Relaxed structures: ScWO4

In ScWO4, every Sc atom was replaced by Al, Y or In. Each began in the structure of ScWO4, and the atoms and the lattice relaxed within its symmetry.

ScWO4 (Cmmm), relaxed in r2SCAN (VASP):
{"group": "Cmmm", "cell": {"a": 6.672, "b": 6.951, "c": 3.022}, "sites": [["O", "4h", 0.2144, 0, 0.5], ["O", "4i", 0, 0.3044, 0], ["Sc", "2a", 0, 0, 0], ["W", "2c", 0, 0.5, 0.5]]}

ScWO4 (Cmmm), relaxed in PBEsol (VASP):
{"group": "Cmmm", "cell": {"a": 6.667, "b": 6.956, "c": 2.993}, "sites": [["O", "4h", 0.2134, 0, 0.5], ["O", "4i", 0, 0.3045, 0], ["Sc", "2a", 0, 0, 0], ["W", "2c", 0, 0.5, 0.5]]}

YWO4 (Cmmm), held on the lattice of ScWO4, relaxed in r2SCAN (VASP):
{"group": "Cmmm", "cell": {"a": 6.672, "b": 6.95, "c": 3.022}, "sites": [["O", "4h", 0.2234, 0, 0.5], ["O", "4i", 0, 0.3101, 0], ["W", "2c", 0, 0.5, 0.5], ["Y", "2a", 0, 0, 0]]}

YWO4 (Cmmm), held on the lattice of ScWO4, relaxed in PBEsol (VASP):
{"group": "Cmmm", "cell": {"a": 6.667, "b": 6.956, "c": 2.993}, "sites": [["O", "4h", 0.2227, 0, 0.5], ["O", "4i", 0, 0.3097, 0], ["W", "2c", 0, 0.5, 0.5], ["Y", "2a", 0, 0, 0]]}
